Relaxed structures: P63/mmc Sc2O2S(0001) on Fm-3m RbCl(100)

12 cells of Sc2O2S(0001) on 6 of RbCl(100), with [11-20] along [01-3]; the film is strained by +3.3% and −3.5% in the plane and +0.2% along its normal. The learned potential PET-MAD placed the film on the substrate, for up to three pairs of terminations. DFT then relaxed up to 6 Å on each side of the interface, with the rest of the substrate held and the rest of the film rigid, and the same atoms of each slab alone.

The interface (36 Cl, 72 O, 36 Rb, 36 S and 72 Sc atoms), relaxed in r2SCAN+rVV10:
252
Lattice="4.634 9.268 0 -9.268 9.268 0 0 0 50.4" pbc="T T F"
Cl -0.005 0.005 6.935
Rb -2.32 2.321 6.938
Cl -4.639 4.639 6.935
Cl -0.005 4.639 6.935
Rb -6.954 6.955 6.938
Rb -2.32 6.955 6.938
Rb 2.314 6.955 6.938
Cl -4.639 9.273 6.935
Cl -0.005 9.273 6.935
Rb -6.954 11.589 6.938
Rb -2.32 11.589 6.938
Cl -4.639 13.907 6.935
Cl -2.314 2.325 10.186
Rb -4.626 4.642 10.195
Rb 0.008 4.642 10.195
Cl -6.948 6.958 10.186
Cl -2.314 6.959 10.186
Cl 2.32 6.959 10.186
Rb -9.26 9.276 10.195
Rb -4.626 9.276 10.195
Rb 0.008 9.276 10.195
Cl -6.948 11.593 10.186
Cl -2.314 11.592 10.186
Rb -4.626 13.91 10.195
Cl 0 0 13.48
Rb -2.317 2.317 13.48
Cl -4.634 4.634 13.48
Cl 0 4.634 13.48
Rb -6.951 6.951 13.48
Rb -2.317 6.951 13.48
Rb 2.317 6.951 13.48
Cl -4.634 9.268 13.48
Cl 0 9.268 13.48
Rb -6.951 11.585 13.48
Rb -2.317 11.585 13.48
Cl -4.634 13.902 13.48
Rb 0 0 16.757
Cl -2.317 2.317 16.757
Rb -4.634 4.634 16.757
Rb 0 4.634 16.757
Cl -6.951 6.951 16.757
Cl -2.317 6.951 16.757
Cl 2.317 6.951 16.757
Rb -4.634 9.268 16.757
Rb 0 9.268 16.757
Cl -6.951 11.585 16.757
Cl -2.317 11.585 16.757
Rb -4.634 13.902 16.757
Rb -2.283 2.288 19.987
Rb 2.332 6.96 20.008
Cl -9.2 9.242 20.013
Cl -0.021 9.248 19.991
Rb -6.939 11.627 20.035
Rb -2.321 11.591 19.975
Cl -4.605 4.642 20.05
Cl -0.02 4.672 20.064
Rb -6.915 6.935 20.103
Rb -2.326 6.955 20.106
Cl -4.638 9.248 20.064
Cl -4.601 13.94 20.054
Cl -2.213 2.232 23.136
Cl -2.342 11.585 23.117
Cl 2.337 7.022 23.193
Rb 0.013 9.279 23.235
Cl -6.942 11.661 23.228
Rb -9.2 9.257 23.281
Rb 0.05 13.742 23.326
Rb 0.037 4.648 23.388
Rb -4.64 9.395 23.357
Rb -4.631 13.926 23.378
Cl -6.726 6.904 23.703
Cl -2.488 6.962 23.735
O -4.647 5.734 26.133
O 0.687 2.7 26.245
O -1.1 5.692 26.192
O 2.271 5.723 26.235
O 0.326 8.903 26.161
O 3.834 8.89 26.179
O -6.624 8.95 26.183
O -3.185 8.965 26.17
O -5.045 11.978 26.229
O -3.595 15.001 26.194
O -1.564 11.977 26.283
O 1.849 11.969 26.294
Sc -6.488 6.838 26.51
Sc -2.955 6.835 26.497
Sc 0.5 6.8 26.8
Sc -8.402 9.925 26.839
Sc -1.477 9.941 26.814
Sc 2.016 9.925 26.777
Sc -6.857 12.974 26.796
Sc -3.366 12.986 26.849
Sc -5.331 16.081 26.801
Sc -1.072 3.706 26.871
Sc -4.942 9.933 26.868
Sc 0.104 12.997 26.902
S -4.819 7.826 28.501
S -1.349 7.833 28.498
S -3.639 17.11 28.541
S -0.945 1.653 28.597
S -2.855 4.782 28.587
S 0.618 4.756 28.604
S 2.148 7.855 28.552
S -3.252 10.943 28.603
S 0.221 10.917 28.604
S -6.735 10.951 28.594
S -5.191 14.024 28.591
S -1.71 14.054 28.573
Sc -6.454 6.827 30.34
Sc -2.99 6.824 30.338
Sc -1.054 3.74 30.383
Sc 0.491 6.819 30.371
Sc -8.393 9.909 30.38
Sc -4.915 9.904 30.376
Sc -1.44 9.911 30.377
Sc 2.032 9.913 30.381
Sc -6.844 13.006 30.383
Sc -3.366 13.009 30.381
Sc 0.108 13.009 30.38
Sc -5.292 16.09 30.371
O 0.711 2.682 30.897
O -4.693 5.781 30.886
O -1.217 5.786 30.889
O 2.26 5.785 30.893
O -6.625 8.864 30.884
O -3.151 8.858 30.878
O 0.319 8.854 30.885
O 3.8 8.859 30.89
O -5.077 11.951 30.895
O -1.601 11.955 30.894
O 1.871 11.954 30.897
O -3.533 15.05 30.889
O -1.005 3.759 32.515
O -6.411 6.848 32.515
O -2.936 6.848 32.515
O 0.54 6.848 32.515
O -8.342 9.938 32.515
O -4.867 9.938 32.515
O -1.391 9.938 32.515
O 2.084 9.938 32.515
O -6.798 13.027 32.515
O -3.322 13.027 32.515
O 0.153 13.027 32.515
O -5.253 16.116 32.515
Sc 0.761 2.709 33.04
Sc -4.645 5.799 33.04
Sc -1.17 5.799 33.04
Sc 2.306 5.799 33.04
Sc -6.576 8.888 33.04
Sc -3.101 8.888 33.04
Sc 0.375 8.888 33.04
Sc 3.85 8.888 33.04
Sc -5.032 11.977 33.04
Sc -1.556 11.977 33.04
Sc 1.919 11.977 33.04
Sc -3.487 15.067 33.04
S -0.902 1.686 34.839
S -2.832 4.775 34.839
S 0.643 4.775 34.839
S -4.763 7.864 34.839
S -1.288 7.864 34.839
S 2.188 7.864 34.839
S -6.694 10.954 34.839
S -3.219 10.954 34.839
S 0.257 10.954 34.839
S -5.149 14.043 34.839
S -1.674 14.043 34.839
S -3.605 17.132 34.839
Sc 0.759 2.708 36.638
Sc -4.648 5.798 36.638
Sc -1.172 5.798 36.638
Sc 2.303 5.798 36.638
Sc -6.579 8.887 36.638
Sc -3.103 8.887 36.638
Sc 0.372 8.887 36.638
Sc 3.848 8.887 36.638
Sc -5.034 11.976 36.638
Sc -1.558 11.977 36.638
Sc 1.917 11.977 36.638
Sc -3.489 15.066 36.638
O -1.006 3.757 37.163
O -6.413 6.847 37.163
O -2.937 6.847 37.163
O 0.538 6.847 37.163
O -8.344 9.936 37.163
O -4.868 9.936 37.163
O -1.393 9.936 37.163
O 2.083 9.936 37.163
O -6.799 13.025 37.163
O -3.323 13.025 37.163
O 0.152 13.025 37.163
O -5.254 16.115 37.163
O 0.712 2.683 38.788
O -4.694 5.773 38.788
O -1.219 5.773 38.788
O 2.257 5.773 38.788
O -6.625 8.862 38.788
O -3.15 8.862 38.788
O 0.326 8.862 38.788
O 3.801 8.862 38.788
O -5.08 11.952 38.788
O -1.605 11.952 38.788
O 1.871 11.951 38.788
O -3.536 15.041 38.788
Sc -1.053 3.732 39.305
Sc -6.46 6.822 39.305
Sc -2.984 6.822 39.305
Sc 0.491 6.822 39.305
Sc -8.39 9.911 39.305
Sc -4.915 9.911 39.305
Sc -1.439 9.911 39.305
Sc 2.036 9.911 39.305
Sc -6.846 13.001 39.305
Sc -3.37 13.001 39.305
Sc 0.105 13.001 39.305
Sc -5.301 16.09 39.305
S -0.937 1.669 41.1
S -2.868 4.759 41.1
S 0.608 4.759 41.1
S -4.798 7.848 41.1
S -1.323 7.848 41.1
S 2.153 7.848 41.1
S -6.729 10.937 41.1
S -3.254 10.937 41.1
S 0.222 10.937 41.1
S -5.184 14.027 41.1
S -1.709 14.027 41.1
S -3.64 17.116 41.1
Sc -1.058 3.737 42.887
Sc -6.464 6.826 42.887
Sc -2.989 6.826 42.887
Sc 0.487 6.826 42.887
Sc -8.395 9.916 42.887
Sc -4.919 9.916 42.887
Sc -1.444 9.916 42.887
Sc 2.032 9.916 42.887
Sc -6.85 13.005 42.887
Sc -3.375 13.005 42.887
Sc 0.101 13.005 42.887
Sc -5.306 16.094 42.887
O 0.728 2.698 43.464
O -4.678 5.787 43.464
O -1.203 5.787 43.464
O 2.273 5.787 43.464
O -6.609 8.877 43.464
O -3.134 8.877 43.464
O 0.342 8.877 43.464
O 3.817 8.877 43.464
O -5.065 11.966 43.464
O -1.589 11.966 43.464
O 1.886 11.966 43.464
O -3.52 15.055 43.464

The strained slab of P63/mmc Sc2O2S(0001) alone (72 O, 36 S and 72 Sc atoms), relaxed in r2SCAN+rVV10:
180
Lattice="4.634 9.268 0 -9.268 9.268 0 0 0 30.72" pbc="T T F"
O 0.729 2.699 6.736
O -4.677 5.788 6.736
O -1.202 5.788 6.736
O 2.274 5.788 6.736
O -6.608 8.878 6.736
O -3.132 8.878 6.736
O 0.343 8.878 6.736
O 3.819 8.878 6.736
O -5.063 11.967 6.736
O -1.588 11.967 6.736
O 1.888 11.967 6.736
O -3.519 15.056 6.736
Sc -1.058 3.739 7.312
Sc -6.464 6.828 7.312
Sc -2.989 6.828 7.312
Sc 0.487 6.828 7.312
Sc -8.395 9.918 7.312
Sc -4.92 9.918 7.312
Sc -1.444 9.918 7.312
Sc 2.031 9.918 7.312
Sc -6.85 13.007 7.312
Sc -3.375 13.007 7.312
Sc 0.101 13.007 7.312
Sc -5.306 16.096 7.312
S -0.936 1.67 9.1
S -2.867 4.759 9.1
S 0.609 4.759 9.1
S -4.798 7.848 9.1
S -1.322 7.848 9.1
S 2.153 7.849 9.1
S -6.729 10.938 9.1
S -3.253 10.938 9.1
S 0.222 10.938 9.1
S -5.184 14.027 9.1
S -1.708 14.027 9.1
S -3.639 17.116 9.1
Sc -1.053 3.733 10.894
Sc -6.459 6.823 10.894
Sc -2.983 6.823 10.894
Sc 0.492 6.823 10.894
Sc -8.39 9.912 10.894
Sc -4.914 9.912 10.894
Sc -1.439 9.912 10.894
Sc 2.037 9.912 10.894
Sc -6.845 13.001 10.894
Sc -3.37 13.001 10.894
Sc 0.106 13.001 10.894
Sc -5.3 16.091 10.894
O 0.713 2.684 11.412
O -4.693 5.774 11.412
O -1.218 5.774 11.412
O 2.258 5.774 11.412
O -6.624 8.863 11.412
O -3.148 8.863 11.412
O 0.327 8.863 11.412
O 3.803 8.863 11.412
O -5.079 11.952 11.412
O -1.604 11.952 11.412
O 1.872 11.952 11.412
O -3.535 15.041 11.412
O -1.005 3.758 13.035
O -6.412 6.847 13.035
O -2.936 6.847 13.035
O 0.539 6.847 13.035
O -8.342 9.937 13.035
O -4.867 9.937 13.035
O -1.392 9.937 13.035
O 2.084 9.937 13.035
O -6.798 13.026 13.035
O -3.322 13.026 13.035
O 0.153 13.026 13.035
O -5.253 16.115 13.035
Sc 0.761 2.709 13.561
Sc -4.646 5.798 13.561
Sc -1.17 5.798 13.561
Sc 2.305 5.798 13.561
Sc -6.577 8.887 13.561
Sc -3.101 8.887 13.561
Sc 0.374 8.887 13.561
Sc 3.85 8.887 13.561
Sc -5.032 11.977 13.561
Sc -1.556 11.976 13.561
Sc 1.919 11.976 13.561
Sc -3.487 15.066 13.561
S -0.902 1.685 15.36
S -2.833 4.774 15.36
S 0.643 4.774 15.36
S -4.764 7.863 15.36
S -1.288 7.863 15.36
S 2.187 7.863 15.36
S -6.694 10.953 15.36
S -3.219 10.953 15.36
S 0.257 10.953 15.36
S -5.15 14.042 15.36
S -1.674 14.042 15.36
S -3.605 17.131 15.36
Sc 0.758 2.708 17.158
Sc -4.648 5.797 17.158
Sc -1.172 5.797 17.158
Sc 2.303 5.797 17.158
Sc -6.579 8.886 17.158
Sc -3.103 8.886 17.158
Sc 0.372 8.886 17.158
Sc 3.848 8.886 17.158
Sc -5.034 11.976 17.158
Sc -1.559 11.976 17.158
Sc 1.917 11.976 17.158
Sc -3.49 15.065 17.158
O -1.007 3.756 17.683
O -6.413 6.846 17.683
O -2.937 6.846 17.683
O 0.538 6.846 17.683
O -8.344 9.935 17.683
O -4.868 9.935 17.683
O -1.393 9.935 17.683
O 2.083 9.935 17.683
O -6.799 13.024 17.683
O -3.324 13.024 17.683
O 0.152 13.024 17.683
O -5.254 16.114 17.683
O 0.712 2.683 19.308
O -4.695 5.772 19.308
O -1.219 5.772 19.308
O 2.256 5.772 19.308
O -6.625 8.861 19.308
O -3.15 8.861 19.308
O 0.326 8.861 19.308
O 3.801 8.861 19.308
O -5.081 11.95 19.308
O -1.605 11.951 19.308
O 1.87 11.95 19.308
O -3.536 15.04 19.308
Sc -1.054 3.732 19.825
Sc -6.46 6.821 19.825
Sc -2.984 6.821 19.825
Sc 0.491 6.821 19.825
Sc -8.391 9.91 19.825
Sc -4.915 9.91 19.825
Sc -1.44 9.91 19.825
Sc 2.036 9.91 19.825
Sc -6.846 12.999 19.825
Sc -3.371 13 19.825
Sc 0.105 12.999 19.825
Sc -5.301 16.089 19.825
S -0.937 1.668 21.62
S -2.868 4.758 21.62
S 0.608 4.758 21.62
S -4.799 7.847 21.62
S -1.323 7.847 21.62
S 2.152 7.847 21.62
S -6.73 10.936 21.62
S -3.254 10.936 21.62
S 0.221 10.936 21.62
S -5.185 14.026 21.62
S -1.709 14.026 21.62
S -3.64 17.115 21.62
Sc -1.058 3.736 23.408
Sc -6.464 6.825 23.408
Sc -2.989 6.825 23.408
Sc 0.487 6.825 23.408
Sc -8.395 9.915 23.408
Sc -4.92 9.915 23.408
Sc -1.444 9.915 23.408
Sc 2.031 9.915 23.408
Sc -6.851 13.004 23.408
Sc -3.375 13.004 23.408
Sc 0.1 13.004 23.408
Sc -5.306 16.093 23.408
O 0.728 2.697 23.984
O -4.679 5.786 23.984
O -1.203 5.786 23.984
O 2.272 5.786 23.984
O -6.61 8.876 23.984
O -3.134 8.876 23.984
O 0.341 8.876 23.984
O 3.817 8.876 23.984
O -5.065 11.965 23.984
O -1.589 11.965 23.984
O 1.886 11.965 23.984
O -3.52 15.054 23.984
